Relaxed structures: P31c Si3N4(10-10) on I-42d CuGaSe2(110)

2 cells of Si3N4(10-10) on 2 of CuGaSe2(110), with [1-210] along [1-10]; the film is strained by +2.2% and −1.7% in the plane and −0.2% along its normal. The learned potential PET-MAD placed the film on the substrate, for up to three pairs of terminations. DFT then relaxed up to 6 Å on each side of the interface, with the rest of the substrate held and the rest of the film rigid, and the same atoms of each slab alone.

The interface (24 Cu, 24 Ga, 96 N, 48 Se and 72 Si atoms), relaxed in r2SCAN+rVV10:
264
Lattice="4.6083 6.4309 0 -8.9742 6.4309 0 0 0 57.6" pbc="T T F"
Se -3.401 2.473 7.167
Se -5.584 8.904 7.167
Se -7.938 5.701 7.509
Se -1.146 5.7 7.509
Cu -1.494 3.41 8.113
Ga -5.898 6.819 8.087
Ga 0.893 6.819 8.087
Cu -3.676 9.841 8.113
Cu -6.474 9.459 9.309
Cu 0.317 9.459 9.309
Se 0.098 2.423 9.521
Se -4.485 5.522 9.517
Se 2.306 5.522 9.517
Ga -2.25 6.434 9.506
Ga 4.541 6.435 9.506
Se -2.085 8.853 9.521
Ga -1.067 3.226 11.477
Se -7.863 5.647 11.497
Se -1.071 5.647 11.497
Cu -5.586 6.423 11.462
Cu 1.205 6.423 11.462
Se -5.537 8.832 11.453
Se 1.254 8.832 11.453
Ga -3.25 9.657 11.477
Se -4.448 5.639 13.44
Se 2.343 5.639 13.44
Cu 0 0 13.456
Se 0.021 2.399 13.471
Ga -4.487 3.215 13.456
Ga 2.304 3.215 13.456
Cu -2.183 6.431 13.456
Se -2.161 8.83 13.471
Se -3.356 2.424 15.449
Cu -1.091 3.215 15.433
Se -1.07 5.615 15.418
Ga -5.579 6.431 15.433
Ga 1.213 6.431 15.433
Se -5.539 8.855 15.449
Cu -3.274 9.646 15.433
Se -3.253 12.045 15.418
Ga 0 0 17.411
Se 0.039 2.424 17.396
Cu -4.487 3.215 17.411
Cu 2.304 3.215 17.411
Se -4.466 5.615 17.427
Se 2.326 5.615 17.427
Ga -2.183 6.431 17.411
Se -2.144 8.855 17.396
Ga -1.091 3.215 19.389
Se -7.843 5.639 19.405
Se -1.052 5.639 19.405
Cu -5.579 6.431 19.389
Cu 1.213 6.431 19.389
Se -5.557 8.83 19.374
Se 1.234 8.83 19.374
Ga -3.274 9.646 19.389
Cu 0 0 21.367
Se 0.021 2.399 21.382
Ga -4.487 3.215 21.367
Ga 2.304 3.215 21.367
Se -4.448 5.639 21.352
Se 2.343 5.639 21.352
Cu -2.183 6.431 21.367
Se -2.161 8.83 21.382
Cu -1.091 3.215 23.345
Se -1.07 5.615 23.33
Ga -5.579 6.431 23.345
Ga 1.213 6.431 23.345
Cu -3.274 9.646 23.345
Se -3.253 12.045 23.33
Se -3.356 2.424 23.36
Se -5.539 8.855 23.36
Se 0.025 2.435 25.325
Cu 2.279 3.216 25.296
Se -4.478 5.571 25.335
Se 2.372 5.593 25.304
Ga -2.218 6.439 25.31
Se -2.135 8.857 25.276
Ga -8.903 6.443 25.379
Cu 0.184 9.584 25.382
Cu 1.201 6.544 27.152
Se -5.553 8.729 27.184
Ga -3.33 9.694 27.227
Ga -1.303 3.18 27.263
Se -1.058 5.636 27.277
Se -7.83 5.65 27.405
Cu -5.5 6.319 27.442
Se 1.111 8.883 27.41
Se 2.326 5.558 28.945
Se -1.895 8.847 29.003
Se -0.051 2.189 29.134
Ga 2.244 3.2 29.091
Cu -2.433 6.512 29.101
Se -4.387 5.312 29.28
Cu 2.492 6.686 30.879
Ga -2.222 9.921 31.039
Si -1.873 5.74 31.284
Si -6.277 8.96 31.276
Si -0.437 2.741 31.426
Si -4.91 5.959 31.447
N -0.78 4.424 31.587
N -5.268 7.604 31.714
N -1.587 1.651 32.018
N -6.087 4.842 32.029
N 1.161 2.463 32.071
N -3.35 5.642 32.136
N -0.761 6.847 32.094
N -5.163 10.058 32.138
N 1.835 5.549 32.274
N -2.697 8.718 32.355
Si 0.212 5.497 32.606
Si -4.318 8.67 32.724
Si 2.999 4.732 33.192
Si -1.499 7.914 33.237
Si -1.514 1.181 33.673
Si -6.006 4.38 33.737
Si 1.242 2.328 33.812
Si -3.246 5.529 33.864
N 3.873 6.049 33.946
N -0.617 9.249 33.955
N -0.399 2.397 34.329
N -0.021 5.226 34.324
N -4.901 5.596 34.349
N 2.228 3.648 34.37
N -2.619 4.023 34.372
N -2.264 6.849 34.403
N -7.113 7.245 34.359
N -4.518 8.416 34.41
N 1.59 7.647 34.581
N -2.912 10.86 34.597
Si -3.743 2.779 34.868
Si -0.982 3.896 34.924
Si -8.248 6.01 34.865
Si -5.495 7.098 34.949
Si 0.779 6.335 35.418
Si -3.717 9.55 35.456
Si 2.415 3.893 36.06
Si -2.062 7.108 36.082
N -0.388 7.12 36.442
N 1.806 5.456 36.477
N -2.667 8.676 36.487
N -4.887 10.334 36.456
N -3.886 3.16 36.557
N -8.374 6.377 36.558
N -1.11 3.93 36.655
N -5.608 7.125 36.668
N 1.454 2.753 36.971
N -3.033 5.968 36.971
Si -2.72 4.279 37.223
Si -7.207 7.494 37.223
Si 0.166 8.306 37.59
Si -4.321 11.522 37.59
Si 0.107 3.487 37.802
Si -4.38 6.702 37.802
Si 1.829 5.886 38.162
Si -2.659 9.101 38.162
N 1.516 7.574 38.419
N -2.971 10.79 38.419
N 3.434 5.529 38.733
N -1.053 8.744 38.733
N 0.641 4.792 38.815
N -3.846 8.007 38.815
N -0.466 2.295 38.935
N -2.748 3.837 38.904
N -4.953 5.51 38.935
N -7.235 7.052 38.904
Si -2.137 2.277 39.334
Si -6.624 5.493 39.334
Si 0.714 1.523 39.939
Si -3.773 4.739 39.939
Si 0.794 4.413 40.498
Si 3.581 5.511 40.459
Si -3.693 7.628 40.498
Si -0.906 8.727 40.459
N 1.536 2.85 40.727
N -2.951 6.065 40.727
N -0.073 0.419 41.039
N -2.318 2.024 41.043
N -4.56 3.635 41.039
N -6.806 5.24 41.043
N 1.941 5.63 41.014
N -2.546 8.846 41.014
N -0.302 7.239 41.065
N -4.789 10.454 41.065
N -0.709 4.457 41.357
N -5.196 7.673 41.357
Si -1.447 6.022 41.586
Si 1.336 7.117 41.624
Si -5.935 9.237 41.586
Si -3.151 10.332 41.624
Si -1.529 3.128 42.141
Si -6.016 6.343 42.141
Si 0.109 0.668 42.748
Si -4.378 3.883 42.748
N -2.708 3.899 43.147
N -7.195 7.114 43.147
N -0.499 2.23 43.174
N -4.986 5.445 43.174
N -1.602 6.395 43.27
N -6.089 9.61 43.27
N 1.192 7.138 43.351
N -3.295 10.353 43.351
N 3.759 5.968 43.664
N -0.728 9.184 43.664
Si -0.416 7.494 43.916
Si -4.903 10.71 43.916
Si -2.138 5.091 44.282
Si -6.625 8.306 44.282
Si 2.411 6.702 44.495
Si -2.076 9.918 44.495
Si -0.476 2.67 44.855
Si -4.963 5.886 44.855
N -0.788 4.359 45.112
N -5.275 7.575 45.112
N 1.13 2.313 45.425
N -3.357 5.529 45.425
N -1.664 1.576 45.508
N -6.151 4.792 45.508
N 1.836 5.508 45.579
N -0.432 7.084 45.592
N -2.651 8.724 45.579
N -4.919 10.299 45.592
Si 0.178 5.521 45.983
Si -4.309 8.737 45.983
Si 3 4.764 46.608
Si -1.487 7.979 46.608
Si 1.247 2.345 47.138
Si -3.24 5.56 47.138
Si -1.548 1.204 47.239
Si -6.035 4.419 47.239
N 3.736 6.032 47.536
N -0.751 9.247 47.536
N -0.399 2.468 47.659
N 2.196 3.681 47.673
N 0.02 5.273 47.666
N -4.886 5.683 47.659
N -2.291 6.897 47.673
N -4.467 8.488 47.666
N -2.619 4.24 47.993
N -7.106 7.455 47.993
Si -0.973 3.974 48.155
Si -5.46 7.189 48.155
N 1.613 7.68 48.174
N -2.875 10.895 48.174
Si 0.781 6.329 48.83
Si -3.706 9.544 48.83
Si 0.332 8.77 48.878
Si -4.155 11.985 48.878
Si 2.512 3.944 49.349
Si -1.975 7.159 49.349
N -0.366 7.302 49.61
N -4.853 10.518 49.61
Si -2.871 4.343 49.794
Si -7.358 7.558 49.794
N -1.125 3.996 49.968
N 1.48 5.231 49.97
N -5.612 7.212 49.968
N -3.007 8.446 49.97
N -4.093 3.371 50.153
N -8.581 6.586 50.153
N 1.565 2.779 50.296
N -2.922 5.995 50.296
Si 0.429 3.995 50.457
Si -4.058 7.211 50.457

The strained slab of P31c Si3N4(10-10) alone (96 N and 72 Si atoms), relaxed in r2SCAN+rVV10:
168
Lattice="4.6083 6.4309 0 -8.9742 6.4309 0 0 0 32" pbc="T T F"
Si -1.808 5.549 6.57
Si -6.296 8.764 6.57
N -0.672 4.34 6.735
N -5.159 7.555 6.735
N -1.832 1.717 6.864
N -6.319 4.933 6.864
N 1.127 2.337 7.051
N -3.36 5.552 7.051
N -0.761 6.787 7.064
N -5.248 10.002 7.064
Si -0.607 2.687 7.236
Si -5.094 5.903 7.236
N 1.887 5.651 7.415
N -2.6 8.866 7.415
Si 0.275 5.507 7.68
Si -4.212 8.723 7.681
Si 2.586 7.118 8.141
Si -1.9 10.333 8.141
Si 3.034 4.676 8.197
Si -1.453 7.892 8.197
N 3.867 6.034 8.845
N -0.62 9.249 8.845
Si 1.294 2.325 8.867
Si -3.193 5.541 8.867
N -0.358 2.596 9.031
N -4.845 5.812 9.031
N 2.276 3.629 9.373
N -2.629 4.035 9.367
N -0.04 5.25 9.361
N -2.211 6.844 9.373
N -7.116 7.25 9.367
N -4.526 8.466 9.361
N 1.491 7.596 9.466
N -2.996 10.811 9.466
Si -3.775 2.769 9.774
Si -8.263 5.984 9.774
Si -0.986 3.913 9.899
Si -5.474 7.128 9.899
Si 0.762 6.34 10.422
Si -3.725 9.556 10.422
Si 2.431 3.89 11.054
Si -2.056 7.105 11.054
N 1.816 5.45 11.447
N -2.671 8.665 11.447
N -3.871 3.123 11.497
N -8.358 6.338 11.496
N -0.399 7.084 11.459
N -4.886 10.299 11.459
N -1.105 3.872 11.616
N -5.592 7.088 11.616
N 1.461 2.731 11.932
N -3.026 5.946 11.932
Si -2.713 4.256 12.184
Si -7.2 7.472 12.184
Si 0.173 8.284 12.55
Si -4.314 11.5 12.55
Si 0.114 3.465 12.762
Si -4.373 6.68 12.762
Si 1.836 5.864 13.123
Si -2.651 9.079 13.123
N 1.523 7.552 13.38
N -2.964 10.768 13.38
N 3.441 5.506 13.694
N -1.046 8.722 13.694
N 0.648 4.77 13.776
N -3.839 7.985 13.776
N -0.459 2.273 13.896
N -2.741 3.815 13.865
N -4.946 5.488 13.896
N -7.228 7.03 13.865
Si -2.13 2.255 14.294
Si -6.617 5.47 14.294
Si 0.721 1.501 14.9
Si -3.766 4.716 14.9
Si 3.588 5.489 15.42
Si -0.899 8.705 15.42
Si 0.801 4.391 15.458
Si -3.686 7.606 15.458
N 1.543 2.827 15.688
N -2.944 6.043 15.688
N -0.066 0.397 15.999
N -2.312 2.002 16.003
N -4.553 3.613 15.999
N -6.799 5.218 16.003
N 1.948 5.608 15.975
N -0.295 7.217 16.025
N -2.539 8.824 15.975
N -4.782 10.432 16.025
N -0.702 4.435 16.317
N -5.189 7.65 16.317
Si -1.44 6 16.546
Si -5.928 9.215 16.546
Si 1.344 7.095 16.585
Si -3.144 10.31 16.585
Si -1.522 3.106 17.102
Si -6.009 6.321 17.102
Si 0.116 0.645 17.709
Si -4.371 3.861 17.709
N -0.492 2.207 18.134
N -2.701 3.877 18.108
N -4.979 5.423 18.134
N -7.188 7.092 18.108
N -1.595 6.373 18.23
N -6.082 9.588 18.23
N 1.199 7.115 18.311
N -3.288 10.331 18.311
N 3.766 5.946 18.624
N -0.722 9.161 18.624
Si -0.409 7.472 18.876
Si -4.896 10.687 18.876
Si -2.131 5.069 19.243
Si -6.618 8.284 19.243
Si 2.418 6.68 19.455
Si -2.069 9.896 19.455
Si -0.469 2.648 19.815
Si -4.956 5.864 19.815
N -0.781 4.337 20.072
N -5.268 7.552 20.072
N 1.137 2.291 20.386
N -3.35 5.506 20.386
N -1.657 1.554 20.468
N -6.144 4.77 20.468
N 1.843 5.486 20.539
N -2.644 8.701 20.539
N -0.425 7.061 20.552
N -4.912 10.277 20.552
Si 0.185 5.499 20.944
Si -4.302 8.714 20.944
Si 3.007 4.742 21.569
Si -1.48 7.957 21.569
Si 1.254 2.322 22.099
Si -3.233 5.538 22.099
Si -1.541 1.182 22.2
Si -6.028 4.397 22.2
N 3.743 6.009 22.497
N -0.744 9.225 22.497
N -0.392 2.445 22.619
N 2.203 3.659 22.634
N 0.027 5.25 22.626
N -4.879 5.661 22.619
N -2.284 6.874 22.634
N -4.46 8.466 22.626
N -2.612 4.218 22.954
N -7.099 7.433 22.954
Si -0.966 3.951 23.115
Si -5.453 7.167 23.115
N 1.62 7.658 23.135
N -2.868 10.873 23.135
Si 0.788 6.306 23.79
Si 0.339 8.748 23.838
Si -3.699 9.522 23.79
Si -4.148 11.963 23.838
Si 2.519 3.922 24.309
Si -1.968 7.137 24.309
N -0.359 7.28 24.571
N -4.846 10.495 24.571
Si -2.864 4.321 24.754
Si -7.351 7.536 24.754
N -1.118 3.974 24.928
N 1.487 5.208 24.93
N -5.605 7.19 24.928
N -3 8.424 24.93
N -4.087 3.348 25.113
N -8.574 6.564 25.113
N 1.572 2.757 25.256
N -2.915 5.972 25.256
Si 0.436 3.973 25.417
Si -4.051 7.189 25.417

The interface (24 Cu, 24 Ga, 96 N, 48 Se and 72 Si atoms), relaxed in r2SCAN+rVV10:
264
Lattice="4.6083 6.4309 0 -8.9742 6.4309 0 0 0 57.6" pbc="T T F"
Se -3.401 2.473 7.036
Se -5.584 8.904 7.036
Se -7.938 5.701 7.378
Se -1.146 5.7 7.378
Cu -1.494 3.41 7.981
Ga -5.898 6.819 7.956
Ga 0.893 6.819 7.956
Cu -3.676 9.841 7.981
Cu -6.474 9.459 9.178
Cu 0.317 9.459 9.178
Se 0.098 2.423 9.39
Se -4.485 5.522 9.386
Se 2.306 5.522 9.386
Ga -2.25 6.434 9.375
Ga 4.541 6.435 9.375
Se -2.085 8.853 9.39
Ga -1.067 3.226 11.346
Cu -5.586 6.423 11.331
Cu 1.205 6.423 11.331
Se -5.537 8.832 11.322
Se 1.254 8.832 11.322
Ga -3.25 9.657 11.346
Se -7.863 5.647 11.366
Se -1.071 5.647 11.366
Cu 0 0 13.325
Se 0.021 2.399 13.34
Ga -4.487 3.215 13.325
Ga 2.304 3.215 13.325
Se -4.448 5.639 13.309
Se 2.343 5.639 13.309
Cu -2.183 6.431 13.325
Se -2.161 8.83 13.34
Se -3.356 2.424 15.318
Cu -1.091 3.215 15.302
Se -1.07 5.615 15.287
Ga -5.579 6.431 15.302
Ga 1.213 6.431 15.302
Se -5.539 8.855 15.318
Cu -3.274 9.646 15.302
Se -3.253 12.045 15.287
Ga 0 0 17.28
Se 0.039 2.424 17.265
Cu -4.487 3.215 17.28
Cu 2.304 3.215 17.28
Se -4.466 5.615 17.296
Se 2.326 5.615 17.296
Ga -2.183 6.431 17.28
Se -2.144 8.855 17.265
Se -5.557 8.83 19.243
Se 1.234 8.83 19.243
Ga -1.091 3.215 19.258
Se -7.843 5.639 19.273
Se -1.052 5.639 19.273
Cu -5.579 6.431 19.258
Cu 1.213 6.431 19.258
Ga -3.274 9.646 19.258
Cu 0 0 21.236
Ga -4.487 3.215 21.236
Ga 2.304 3.215 21.236
Se -4.448 5.639 21.221
Se 2.343 5.639 21.221
Cu -2.183 6.431 21.236
Se 0.021 2.399 21.251
Se -2.161 8.83 21.251
Se -3.356 2.424 23.229
Cu -1.091 3.215 23.214
Se -1.07 5.615 23.199
Ga -5.579 6.431 23.214
Ga 1.213 6.431 23.214
Se -5.539 8.855 23.229
Cu -3.274 9.646 23.214
Se -3.253 12.045 23.199
Cu 2.177 3.232 25.125
Cu 0.075 9.607 25.137
Ga -0.032 0.047 25.157
Se -4.428 5.561 25.164
Se 2.293 5.626 25.222
Ga -2.171 6.422 25.175
Se -2.154 8.847 25.161
Se -0.067 2.457 25.332
Cu -5.733 6.638 26.75
Se -5.495 8.919 27.036
Se -1.05 5.623 27.146
Se -7.834 5.709 27.115
Se 1.106 8.894 27.133
Ga -3.216 9.71 27.148
Cu 1.216 6.512 27.249
Ga -1.194 3.174 27.517
Cu -2.52 5.534 28.908
Se 2.445 5.623 29.107
Cu -8.932 6.479 29.236
Ga -0.01 8.141 29.222
Se -2.373 8.608 29.172
Ga -6.226 9.491 29.22
Se 0.271 2.453 29.446
N -2.964 11.651 30.061
Se -4.484 5.173 30.195
N 1.68 8.446 30.174
N -1.642 4.444 30.384
N -6.3 7.755 30.396
N -0.167 6.775 30.584
N -4.867 9.828 30.592
Si 1.497 6.886 30.848
Si -3.267 10.188 30.782
Si -2.852 3.479 30.964
Si -7.19 6.505 30.958
Si -1.056 5.61 31.392
Si -5.588 8.697 31.581
Si 0.51 3.179 32.046
Si -3.951 6.286 32.162
N 0.07 4.766 32.444
N -2.611 9.941 32.413
N 2.164 3.039 32.513
N -2.262 6.276 32.479
N 2.018 6.689 32.488
N -4.462 7.871 32.554
N -2.834 3.113 32.684
N -7.259 6.31 32.669
N -0.267 1.901 32.917
Si -1.969 1.706 33.21
Si -6.457 4.865 33.233
N -4.761 5.124 33.164
Si 1.002 5.716 33.545
Si -3.509 8.912 33.556
Si -8.094 7.318 33.793
Si -3.594 4.081 33.877
Si -1.849 6.484 34.15
Si -6.38 9.704 34.175
N -0.147 6.729 34.395
N -4.674 9.925 34.405
N 1.792 4.715 34.724
N -2.671 7.928 34.717
N -2.512 5.026 34.837
N -7.061 8.247 34.823
N 4.561 6.371 34.928
N 2.27 7.916 34.892
N -2.257 11.069 34.893
N 0.087 9.574 34.989
Si 0.595 7.984 35.341
Si -3.922 11.199 35.329
Si 3.447 7.237 35.937
Si -1.047 10.449 35.946
Si 1.687 4.81 36.46
Si -2.944 5.033 36.498
Si -2.8 8.025 36.46
Si -7.431 8.249 36.498
N -0.176 2.018 36.728
N -4.663 5.234 36.728
N 2.327 3.295 37.015
N 2.648 6.144 37.04
N -2.16 6.511 37.015
N 0.403 7.749 37.044
N -1.839 9.359 37.04
N -4.084 10.965 37.044
N 0.084 4.904 37.065
N -4.403 8.119 37.065
N -2.419 3.624 37.357
N -6.906 6.84 37.357
Si -0.7 3.428 37.586
Si -0.558 6.416 37.625
Si -5.187 6.643 37.586
Si -5.045 9.632 37.625
Si 1.194 8.851 38.142
Si -3.293 12.067 38.142
Si 2.825 6.396 38.749
Si -1.662 9.612 38.749
N 2.303 7.983 39.148
N -2.184 11.199 39.148
N 4.499 6.323 39.174
N 0.012 9.538 39.174
N -0.298 3.402 39.27
N -4.785 6.617 39.27
N -0.492 6.287 39.352
N -4.979 9.502 39.352
N 2.063 5.125 39.664
N -2.424 8.341 39.664
Si 0.362 4.878 39.916
Si -4.125 8.093 39.916
Si -1.36 2.475 40.283
Si -5.847 5.69 40.283
Si -1.296 7.301 40.495
Si -5.783 10.516 40.495
Si -4.186 3.271 40.856
Si -8.673 6.487 40.856
N -2.487 3.518 41.112
N -6.974 6.734 41.112
N -0.553 1.461 41.426
N -5.041 4.676 41.426
N -0.232 8.225 41.508
N -4.719 11.441 41.508
N 2.246 3.16 41.628
N -0.047 4.709 41.597
N -2.241 6.375 41.628
N -4.534 7.925 41.597
Si -1.72 4.787 42.027
Si -6.208 8.003 42.027
Si 1.136 4.029 42.632
Si -3.351 7.244 42.632
Si -0.617 1.595 43.152
Si -5.104 4.81 43.152
Si -0.64 8.249 43.191
Si -5.127 11.464 43.191
N 2.128 5.234 43.42
N -2.359 8.449 43.42
N 0.023 0.08 43.708
N 0.344 2.929 43.732
N -4.464 3.295 43.708
N -1.901 4.534 43.736
N -4.143 6.144 43.732
N -6.389 7.749 43.736
N -2.22 1.688 43.758
N -6.707 4.904 43.758
N -0.115 6.84 44.05
N -4.602 10.055 44.05
Si -2.862 3.201 44.318
Si -7.349 6.416 44.318
Si 1.604 6.644 44.279
Si -2.883 9.859 44.279
Si -1.11 5.636 44.835
Si -5.597 8.851 44.835
Si 0.551 3.13 45.447
Si -3.936 6.346 45.447
N 0.022 4.738 45.793
N -4.465 7.953 45.793
N -2.266 6.295 45.894
N 2.004 6.65 45.94
N -6.753 9.511 45.894
N -2.483 9.865 45.94
N -2.789 3.111 46.053
N -7.276 6.326 46.053
N -0.194 1.842 46.341
N -4.681 5.057 46.341
Si -1.895 1.704 46.538
Si -6.383 4.919 46.538
Si 0.946 5.679 46.895
Si -3.541 8.894 46.895
Si -3.636 3.998 47.331
Si -8.123 7.214 47.331
Si -1.881 6.476 47.577
Si -6.368 9.691 47.577
N -0.162 6.657 47.827
N -4.649 9.872 47.827
N 1.758 4.7 48.029
N -2.729 7.915 48.029
N -2.196 1.689 48.182
N -6.683 4.904 48.182
N -2.701 5.124 48.364
N -7.188 8.339 48.364
N 0.015 9.394 48.494
N -4.472 12.61 48.494
Si 0.81 7.822 48.72
Si -3.677 11.037 48.72
Si 3.338 7.28 49.391
Si -1.149 10.496 49.391
Si 1.596 5.065 49.697
Si -2.891 8.28 49.697
Si 1.055 2.39 49.899
Si -3.432 5.605 49.899
N 1.681 6.719 49.99
N -2.806 9.935 49.99
N -0.353 1.773 50.394
N -4.84 4.988 50.394
N 1.739 3.737 50.604
N -2.748 6.952 50.604

The strained slab of P31c Si3N4(10-10) alone (96 N and 72 Si atoms), relaxed in r2SCAN+rVV10:
168
Lattice="4.6083 6.4309 0 -8.9742 6.4309 0 0 0 33.6" pbc="T T F"
N -2.833 2.123 6.58
N -7.32 5.338 6.58
N -0.283 6.559 6.768
N -4.77 9.774 6.768
N -2.863 5.106 7.197
N -7.35 8.322 7.197
Si 1.097 7.211 7.287
Si -3.39 10.425 7.287
Si -2.951 3.452 7.484
Si -7.439 6.667 7.484
Si -1.209 5.665 7.792
Si -5.696 8.88 7.792
Si 0.756 2.994 8.454
Si -3.731 6.21 8.454
N -0.035 4.568 8.69
N -4.522 7.783 8.69
N 1.843 6.727 8.807
N -2.644 9.942 8.808
N 2.357 3.306 8.996
N -2.129 6.521 8.996
N -2.777 3.083 9.147
N -7.264 6.298 9.147
N -0.221 1.819 9.337
N -4.707 5.034 9.337
Si -1.937 1.637 9.601
Si -6.423 4.852 9.601
Si 0.92 5.605 9.853
Si -3.567 8.82 9.853
Si -3.593 4.066 10.281
Si -8.08 7.282 10.28
Si -1.832 6.525 10.643
Si -6.319 9.741 10.643
N -0.129 6.659 10.841
N -4.616 9.874 10.841
N 1.765 4.721 11.129
N -2.721 7.936 11.129
N -2.555 5.048 11.239
N -7.043 8.263 11.239
N 2.295 7.874 11.284
N -2.192 11.089 11.284
N 0.097 9.549 11.386
N -4.39 12.764 11.386
Si 0.625 7.942 11.737
Si -3.862 11.157 11.737
Si 3.453 7.217 12.354
Si -1.034 10.432 12.354
Si 1.677 4.812 12.869
Si -2.954 5.036 12.907
Si -2.81 8.028 12.869
Si -7.441 8.251 12.907
N -0.186 2.021 13.136
N -4.673 5.236 13.136
N 2.317 3.297 13.424
N 2.638 6.146 13.448
N -2.17 6.513 13.424
N -1.849 9.362 13.448
N 0.074 4.906 13.474
N 0.393 7.752 13.452
N -4.413 8.121 13.474
N -4.094 10.967 13.452
N -2.429 3.626 13.766
N -6.916 6.842 13.766
Si -0.71 3.43 13.995
Si -0.568 6.419 14.034
Si -5.198 6.646 13.995
Si -5.055 9.634 14.034
Si 1.184 8.854 14.551
Si -3.303 12.069 14.551
Si 2.815 6.399 15.157
Si -1.672 9.614 15.157
N 4.489 6.325 15.583
N 2.293 7.986 15.556
N 0.002 9.54 15.583
N -2.194 11.201 15.556
N -0.308 3.404 15.679
N -4.795 6.62 15.679
N -0.502 6.289 15.76
N -4.989 9.504 15.76
N 2.053 5.128 16.073
N -2.435 8.343 16.073
Si 0.352 4.88 16.325
Si -4.135 8.095 16.325
Si -1.37 2.477 16.692
Si -5.857 5.693 16.692
Si -1.306 7.303 16.904
Si -5.793 10.518 16.904
Si -4.196 3.273 17.264
Si -8.684 6.489 17.264
N -2.497 3.521 17.521
N -6.984 6.736 17.521
N -0.564 1.463 17.835
N -5.051 4.679 17.835
N -0.242 8.228 17.917
N -4.729 11.443 17.917
N 2.236 3.162 18.037
N -0.057 4.712 18.006
N -2.251 6.378 18.037
N -4.544 7.927 18.006
Si -1.731 4.79 18.436
Si -6.218 8.005 18.436
Si 1.126 4.031 19.041
Si -3.361 7.247 19.041
Si -0.627 1.597 19.561
Si -5.114 4.812 19.561
Si -0.65 8.251 19.6
Si -5.137 11.467 19.6
N 2.118 5.236 19.829
N -2.369 8.452 19.829
N 0.013 0.082 20.116
N 0.334 2.931 20.141
N -4.474 3.297 20.116
N -1.912 4.536 20.145
N -4.153 6.146 20.141
N -6.399 7.752 20.145
N -2.23 1.691 20.166
N -6.717 4.906 20.166
N -0.125 6.842 20.459
N -4.612 10.057 20.459
Si -2.872 3.203 20.726
Si -7.36 6.419 20.726
Si 1.594 6.646 20.688
Si -2.893 9.861 20.688
Si -1.12 5.638 21.243
Si -5.607 8.854 21.243
Si 0.541 3.133 21.856
Si -3.946 6.348 21.856
N 0.012 4.74 22.202
N -4.475 7.955 22.202
N -2.276 6.298 22.302
N 1.994 6.652 22.349
N -6.763 9.513 22.302
N -2.493 9.867 22.349
N -2.799 3.113 22.462
N -7.286 6.329 22.462
N -0.204 1.844 22.749
N -4.691 5.06 22.749
Si -1.906 1.706 22.947
Si -6.393 4.922 22.947
Si 0.936 5.681 23.303
Si -3.551 8.897 23.303
Si -3.646 4.001 23.739
Si -8.133 7.216 23.739
Si -1.891 6.478 23.986
Si -6.378 9.694 23.986
N -0.172 6.659 24.236
N -4.659 9.874 24.236
N 1.748 4.702 24.438
N -2.74 7.917 24.438
N -2.206 1.691 24.591
N -6.693 4.907 24.591
N -2.712 5.126 24.773
N -7.199 8.342 24.773
N 0.005 9.396 24.903
N -4.482 12.612 24.903
Si 0.8 7.824 25.129
Si -3.687 11.04 25.129
Si 3.328 7.282 25.8
Si -1.159 10.498 25.8
Si 1.586 5.067 26.106
Si -2.901 8.283 26.106
Si 1.045 2.392 26.307
Si -3.442 5.608 26.307
N 1.671 6.722 26.398
N -2.816 9.937 26.398
N -0.363 1.775 26.803
N -4.85 4.991 26.803
N 1.729 3.739 27.013
N -2.758 6.954 27.013
